Relaxed structures from a DFT study of TaCl5 adsorbed on 4H-SiC(0001), with one OH on each top Si atom

They can include metastable forms and reference structures, such as a clean host or a free molecule. Learned potentials proposed many of the starting structures, and made any amorphous part.

A slab (C48Cl5H24O12Si48Ta), relaxed in r2SCAN+rVV10 with the first 36 atoms held:
138
Lattice="10.6518 0 0 -5.3259 9.2248 0 0 0 32" pbc="T T F"
H 0 0 5
H 5.326 0 5
H 2.663 1.538 5
H 7.989 1.538 5
H 0 3.075 5
H 5.326 3.075 5
H -2.663 4.613 5
H 2.663 4.613 5
H 0 6.15 5
H 5.326 6.15 5
H -2.663 7.688 5
H 2.663 7.688 5
C 0 0 6.098
C 5.326 0 6.098
C 2.663 1.537 6.098
C 7.989 1.537 6.098
C 0 3.075 6.098
C 5.326 3.075 6.098
C -2.663 4.612 6.098
C 2.663 4.612 6.098
C 0 6.15 6.098
C 5.326 6.15 6.098
C -2.663 7.687 6.098
C 2.663 7.687 6.098
Si 3.551 0 6.729
Si 8.877 0 6.729
Si 0.888 1.537 6.729
Si 6.213 1.537 6.729
Si -1.775 3.075 6.729
Si 3.551 3.075 6.729
Si 0.888 4.612 6.729
Si 6.213 4.612 6.729
Si -1.775 6.15 6.729
Si 3.551 6.15 6.729
Si -4.438 7.687 6.729
Si 0.888 7.687 6.729
C 3.551 0.001 8.617
C 8.877 0.001 8.617
C 0.888 1.537 8.617
C 6.214 1.536 8.617
C -1.775 3.076 8.617
C 3.551 3.076 8.616
C 0.888 4.611 8.617
C 6.214 4.611 8.617
C -1.775 6.151 8.617
C 3.551 6.151 8.617
C -4.438 7.686 8.617
C 0.888 7.686 8.617
Si 2.663 1.539 9.246
Si 7.989 1.539 9.246
Si 0 3.074 9.247
Si 5.326 3.073 9.246
Si -2.663 4.614 9.246
Si 2.663 4.614 9.245
Si 0 6.148 9.247
Si 5.327 6.149 9.246
Si -2.663 7.689 9.247
Si 2.663 7.689 9.245
Si -5.325 9.223 9.246
Si 0 9.223 9.245
C 2.663 1.541 11.128
C 7.989 1.542 11.129
C 0 3.071 11.13
C 5.326 3.071 11.129
C -2.662 4.617 11.13
C 2.664 4.617 11.127
C 0 6.145 11.13
C 5.327 6.146 11.13
C -2.663 7.691 11.13
C 2.664 7.692 11.128
C 0 9.22 11.128
C 5.327 9.221 11.129
Si 1.776 0.006 11.765
Si 7.102 0.006 11.762
Si 4.438 1.531 11.763
Si 9.765 1.531 11.764
Si 1.777 3.081 11.762
Si 7.102 3.081 11.764
Si -0.889 4.606 11.768
Si 4.439 4.607 11.762
Si -3.549 6.155 11.767
Si 1.777 6.156 11.762
Si -0.887 7.682 11.764
Si 4.439 7.682 11.764
C 1.781 0.016 13.658
C 7.107 0.015 13.652
C 4.444 1.52 13.652
C 9.771 1.522 13.656
C 1.783 3.092 13.652
C 7.107 3.09 13.655
C -0.883 4.596 13.664
C 4.444 4.597 13.651
C -3.543 6.164 13.66
C 1.783 6.166 13.651
C -0.882 7.672 13.656
C 4.444 7.672 13.655
Si 2.676 1.557 14.265
Si 8.001 1.554 14.261
Si 0.016 3.055 14.262
Si 5.336 3.057 14.261
Si -2.653 4.626 14.274
Si 2.676 4.632 14.263
Si 0.016 6.133 14.261
Si 5.337 6.131 14.262
Si -2.65 7.706 14.267
Si 2.676 7.706 14.264
Si -5.314 9.206 14.267
Si 0.013 9.207 14.264
O 2.781 1.634 15.913
O 8.109 1.619 15.907
O 0.133 2.982 15.909
O 5.43 2.99 15.906
O -2.586 4.696 15.933
O 2.78 4.706 15.911
O 0.144 6.076 15.906
O 5.444 6.061 15.909
O -2.54 7.772 15.917
O 2.781 7.779 15.912
O -5.213 9.135 15.916
O 0.123 9.142 15.913
H 7.291 1.912 16.339
H 1.986 2.007 16.324
H -0.629 2.561 16.336
H 4.63 2.632 16.322
H 1.981 5.068 16.326
H 7.275 5.126 16.301
H 4.655 5.686 16.332
H -3.34 8.121 16.34
H 1.978 8.132 16.326
H -0.677 8.791 16.333
H 4.636 8.779 16.329
H -0.651 5.756 16.359
Cl -0.939 2.067 18.88
Cl 6.556 2.359 18.877
Cl -0.633 5.231 18.935
Cl 6.845 5.529 18.91
Ta 8.278 3.794 19.414
Cl 8.267 3.759 21.643

A slab (C48Cl5H24O12Si48Ta), relaxed in r2SCAN+rVV10 with the first 36 atoms held:
138
Lattice="10.6518 0 0 -5.3259 9.2248 0 0 0 32" pbc="T T F"
H 0 0 5
H 5.326 0 5
H 2.663 1.538 5
H 7.989 1.538 5
H 0 3.075 5
H 5.326 3.075 5
H -2.663 4.613 5
H 2.663 4.613 5
H 0 6.15 5
H 5.326 6.15 5
H -2.663 7.688 5
H 2.663 7.688 5
C 0 0 6.098
C 5.326 0 6.098
C 2.663 1.537 6.098
C 7.989 1.537 6.098
C 0 3.075 6.098
C 5.326 3.075 6.098
C -2.663 4.612 6.098
C 2.663 4.612 6.098
C 0 6.15 6.098
C 5.326 6.15 6.098
C -2.663 7.687 6.098
C 2.663 7.687 6.098
Si 3.551 0 6.729
Si 8.877 0 6.729
Si 0.888 1.537 6.729
Si 6.213 1.537 6.729
Si -1.775 3.075 6.729
Si 3.551 3.075 6.729
Si 0.888 4.612 6.729
Si 6.213 4.612 6.729
Si -1.775 6.15 6.729
Si 3.551 6.15 6.729
Si -4.438 7.687 6.729
Si 0.888 7.687 6.729
C 3.551 0.001 8.617
C 8.877 0.001 8.617
C 0.888 1.536 8.617
C 6.214 1.536 8.617
C -1.775 3.076 8.617
C 3.551 3.076 8.617
C 0.888 4.611 8.617
C 6.214 4.611 8.617
C -1.775 6.151 8.617
C 3.551 6.15 8.617
C -4.438 7.686 8.617
C 0.888 7.686 8.617
Si 2.663 1.539 9.247
Si 7.989 1.539 9.245
Si 0 3.073 9.246
Si 5.326 3.073 9.246
Si -2.663 4.614 9.246
Si 2.663 4.613 9.246
Si 0 6.148 9.246
Si 5.326 6.148 9.246
Si -2.663 7.689 9.246
Si 2.663 7.689 9.245
Si -5.325 9.223 9.246
Si 0 9.223 9.247
C 2.663 1.541 11.13
C 7.99 1.541 11.128
C 0.001 3.07 11.129
C 5.326 3.07 11.128
C -2.663 4.616 11.129
C 2.663 4.616 11.129
C 0 6.146 11.13
C 5.326 6.145 11.129
C -2.662 7.691 11.13
C 2.664 7.691 11.127
C 0 9.22 11.131
C 5.327 9.22 11.13
Si 1.777 0.005 11.766
Si 7.102 0.006 11.763
Si 4.439 1.531 11.765
Si 9.765 1.531 11.764
Si 1.776 3.081 11.765
Si 7.101 3.08 11.762
Si -0.887 4.606 11.763
Si 4.439 4.605 11.763
Si -3.55 6.156 11.763
Si 1.777 6.156 11.762
Si -0.888 7.681 11.767
Si 4.439 7.681 11.762
C 1.783 0.014 13.659
C 7.108 0.016 13.654
C 4.444 1.521 13.657
C 9.77 1.521 13.655
C 1.781 3.091 13.658
C 7.106 3.089 13.652
C -0.881 4.596 13.655
C 4.444 4.595 13.654
C -3.546 6.164 13.654
C 1.783 6.166 13.652
C -0.883 7.67 13.662
C 4.444 7.671 13.653
Si 2.676 1.556 14.267
Si 8.001 1.555 14.264
Si 0.012 3.055 14.267
Si 5.339 3.056 14.264
Si -2.651 4.628 14.258
Si 2.676 4.632 14.265
Si 0.015 6.13 14.262
Si 5.337 6.131 14.262
Si -2.653 7.701 14.272
Si 2.676 7.706 14.264
Si -5.315 9.206 14.262
Si 0.014 9.206 14.264
O 2.781 1.625 15.917
O 8.106 1.629 15.913
O 0.111 2.986 15.916
O 5.448 2.987 15.913
O -2.549 4.69 15.905
O 2.78 4.708 15.914
O 0.134 6.056 15.909
O 5.436 6.063 15.909
O -2.579 7.771 15.928
O 2.781 7.779 15.912
O -5.209 9.137 15.909
O 0.134 9.141 15.911
H 1.983 1.984 16.334
H 7.306 1.986 16.328
H -0.69 2.626 16.328
H 4.65 2.631 16.332
H 7.273 4.961 16.329
H 1.986 5.086 16.324
H -0.625 5.632 16.338
H 4.637 5.707 16.328
H 1.983 8.143 16.327
H -3.366 8.199 16.308
H 4.655 8.756 16.329
H -0.658 8.795 16.351
Cl -0.933 5.039 18.862
Cl 6.547 5.088 18.86
Cl -0.873 8.216 18.931
Cl -4.057 8.266 18.907
Ta -2.495 6.648 19.408
Cl -2.504 6.606 21.637

A slab (C48Cl5H24O12Si48Ta), relaxed in r2SCAN+rVV10 with the first 36 atoms held:
138
Lattice="10.6518 0 0 -5.3259 9.2248 0 0 0 32" pbc="T T F"
H 0 0 5
H 5.326 0 5
H 2.663 1.538 5
H 7.989 1.538 5
H 0 3.075 5
H 5.326 3.075 5
H -2.663 4.613 5
H 2.663 4.613 5
H 0 6.15 5
H 5.326 6.15 5
H -2.663 7.688 5
H 2.663 7.688 5
C 0 0 6.098
C 5.326 0 6.098
C 2.663 1.537 6.098
C 7.989 1.537 6.098
C 0 3.075 6.098
C 5.326 3.075 6.098
C -2.663 4.612 6.098
C 2.663 4.612 6.098
C 0 6.15 6.098
C 5.326 6.15 6.098
C -2.663 7.687 6.098
C 2.663 7.687 6.098
Si 3.551 0 6.729
Si 8.877 0 6.729
Si 0.888 1.537 6.729
Si 6.213 1.537 6.729
Si -1.775 3.075 6.729
Si 3.551 3.075 6.729
Si 0.888 4.612 6.729
Si 6.213 4.612 6.729
Si -1.775 6.15 6.729
Si 3.551 6.15 6.729
Si -4.438 7.687 6.729
Si 0.888 7.687 6.729
C 3.551 0.001 8.617
C 8.877 0.001 8.617
C 0.888 1.536 8.617
C 6.214 1.536 8.617
C -1.775 3.076 8.617
C 3.551 3.076 8.617
C 0.888 4.611 8.617
C 6.214 4.611 8.617
C -1.775 6.151 8.617
C 3.551 6.151 8.617
C -4.438 7.686 8.617
C 0.888 7.686 8.617
Si 2.663 1.539 9.247
Si 7.989 1.539 9.246
Si 0.001 3.073 9.247
Si 5.326 3.073 9.246
Si -2.663 4.614 9.246
Si 2.663 4.614 9.246
Si 0 6.148 9.246
Si 5.326 6.148 9.245
Si -2.663 7.689 9.246
Si 2.663 7.689 9.246
Si -5.326 9.223 9.246
Si 0 9.223 9.246
C 2.664 1.542 11.131
C 7.99 1.542 11.128
C 0.001 3.07 11.13
C 5.326 3.07 11.13
C -2.662 4.617 11.129
C 2.663 4.617 11.13
C 0 6.145 11.13
C 5.326 6.146 11.128
C -2.663 7.692 11.13
C 2.663 7.691 11.129
C 0 9.22 11.13
C 5.326 9.22 11.13
Si 1.776 0.006 11.765
Si 7.102 0.007 11.764
Si 4.439 1.531 11.766
Si 9.764 1.531 11.765
Si 1.776 3.08 11.766
Si 7.102 3.081 11.764
Si -0.887 4.606 11.765
Si 4.438 4.607 11.762
Si -3.551 6.155 11.764
Si 1.775 6.157 11.765
Si -0.888 7.681 11.764
Si 4.438 7.681 11.763
C 1.781 0.017 13.658
C 7.108 0.017 13.654
C 4.445 1.521 13.661
C 9.769 1.521 13.656
C 1.783 3.09 13.66
C 7.108 3.092 13.654
C -0.881 4.594 13.658
C 4.443 4.598 13.652
C -3.546 6.165 13.655
C 1.78 6.167 13.657
C -0.884 7.67 13.654
C 4.443 7.67 13.653
Si 2.678 1.554 14.271
Si 8 1.557 14.266
Si 0.013 3.054 14.268
Si 5.34 3.06 14.26
Si -2.651 4.631 14.266
Si 2.676 4.633 14.262
Si 0.011 6.13 14.266
Si 5.338 6.131 14.265
Si -2.653 7.705 14.263
Si 2.675 7.708 14.266
Si 0.013 9.203 14.262
Si 5.336 9.205 14.263
O 2.771 1.63 15.927
O 8.102 1.629 15.915
O 0.126 2.977 15.916
O 5.457 3.008 15.907
O -2.544 4.706 15.914
O 2.789 4.708 15.91
O 0.108 6.06 15.916
O 5.443 6.061 15.913
O -2.544 7.772 15.91
O 2.78 7.784 15.914
O -5.221 9.129 15.909
O 0.115 9.113 15.91
H 1.966 2.005 16.322
H 7.305 1.992 16.334
H -0.667 2.608 16.337
H 4.641 2.731 16.349
H 1.99 5.055 16.335
H 7.307 5.058 16.331
H -0.691 5.693 16.326
H 4.643 5.704 16.33
H -3.34 8.118 16.343
H 1.987 8.16 16.327
H -0.631 8.639 16.311
H 4.633 8.761 16.321
Cl 1.521 0.369 18.833
Cl 5.838 1.561 18.867
Cl 3.084 3.14 18.882
Cl -1.045 8.022 18.883
Ta 3.674 0.967 19.39
Cl 3.659 0.96 21.62

A slab (C48Cl5H24O12Si48Ta), relaxed in r2SCAN+rVV10 with the first 36 atoms held:
138
Lattice="10.6518 0 0 -5.3259 9.2248 0 0 0 32" pbc="T T F"
H 0 0 5
H 5.326 0 5
H 2.663 1.538 5
H 7.989 1.538 5
H 0 3.075 5
H 5.326 3.075 5
H -2.663 4.613 5
H 2.663 4.613 5
H 0 6.15 5
H 5.326 6.15 5
H -2.663 7.688 5
H 2.663 7.688 5
C 0 0 6.098
C 5.326 0 6.098
C 2.663 1.537 6.098
C 7.989 1.537 6.098
C 0 3.075 6.098
C 5.326 3.075 6.098
C -2.663 4.612 6.098
C 2.663 4.612 6.098
C 0 6.15 6.098
C 5.326 6.15 6.098
C -2.663 7.687 6.098
C 2.663 7.687 6.098
Si 3.551 0 6.729
Si 8.877 0 6.729
Si 0.888 1.537 6.729
Si 6.213 1.537 6.729
Si -1.775 3.075 6.729
Si 3.551 3.075 6.729
Si 0.888 4.612 6.729
Si 6.213 4.612 6.729
Si -1.775 6.15 6.729
Si 3.551 6.15 6.729
Si -4.438 7.687 6.729
Si 0.888 7.687 6.729
C 3.551 0.001 8.617
C 8.877 0.001 8.617
C 0.888 1.536 8.617
C 6.214 1.536 8.617
C -1.775 3.076 8.617
C 3.551 3.076 8.617
C 0.888 4.611 8.617
C 6.214 4.611 8.617
C -1.775 6.151 8.617
C 3.551 6.151 8.617
C -4.438 7.686 8.617
C 0.888 7.686 8.617
Si 2.663 1.539 9.246
Si 7.989 1.539 9.246
Si 0 3.073 9.246
Si 5.326 3.073 9.246
Si -2.663 4.614 9.246
Si 2.664 4.614 9.246
Si 0 6.148 9.246
Si 5.327 6.148 9.246
Si -2.663 7.689 9.246
Si 2.664 7.689 9.246
Si -5.326 9.223 9.246
Si 0 9.223 9.245
C 2.663 1.541 11.129
C 7.989 1.542 11.129
C 0 3.07 11.129
C 5.326 3.07 11.13
C -2.662 4.616 11.13
C 2.664 4.617 11.128
C 0 6.145 11.129
C 5.327 6.145 11.13
C -2.663 7.691 11.13
C 2.664 7.691 11.129
C 0 9.22 11.128
C 5.326 9.219 11.129
Si 1.775 0.006 11.764
Si 7.101 0.005 11.763
Si 4.438 1.53 11.764
Si 9.764 1.53 11.762
Si 1.776 3.081 11.763
Si 7.101 3.081 11.764
Si -0.887 4.606 11.765
Si 4.439 4.606 11.765
Si -3.55 6.155 11.766
Si 1.777 6.156 11.763
Si -0.887 7.681 11.763
Si 4.439 7.68 11.765
C 1.78 0.017 13.657
C 7.106 0.015 13.654
C 4.443 1.52 13.654
C 9.769 1.519 13.652
C 1.782 3.092 13.654
C 7.107 3.091 13.657
C -0.88 4.596 13.659
C 4.444 4.595 13.656
C -3.543 6.164 13.659
C 1.782 6.166 13.654
C -0.882 7.672 13.653
C 4.445 7.669 13.657
Si 2.675 1.557 14.266
Si 8 1.555 14.262
Si 0.012 3.052 14.26
Si 5.337 3.054 14.264
Si -2.648 4.628 14.268
Si 2.675 4.632 14.266
Si 0.014 6.134 14.261
Si 5.339 6.129 14.267
Si -2.65 7.707 14.263
Si 2.676 7.706 14.266
Si -5.315 9.204 14.264
Si 0.012 9.206 14.265
O 2.779 1.635 15.914
O 8.111 1.621 15.908
O 0.104 2.958 15.909
O 5.435 2.979 15.911
O -2.549 4.701 15.921
O 2.775 4.704 15.914
O 0.133 6.079 15.908
O 5.448 6.052 15.916
O -2.538 7.783 15.911
O 2.783 7.78 15.914
O -5.22 9.134 15.914
O 0.117 9.136 15.913
H 1.987 2.012 16.328
H 7.318 1.974 16.341
H -0.638 2.464 16.294
H 4.638 2.611 16.323
H 1.98 5.069 16.334
H 7.299 5.066 16.327
H 4.653 5.685 16.333
H -3.338 8.129 16.334
H 1.981 8.132 16.331
H -0.683 8.778 16.329
H 4.634 8.763 16.322
H -0.686 5.815 16.352
Cl 7.018 3.439 18.844
Cl -1.956 6.144 18.843
Cl -0.931 1.772 18.856
Cl 0.738 4.47 18.875
Ta -1.452 3.957 19.381
Cl -1.466 3.956 21.611
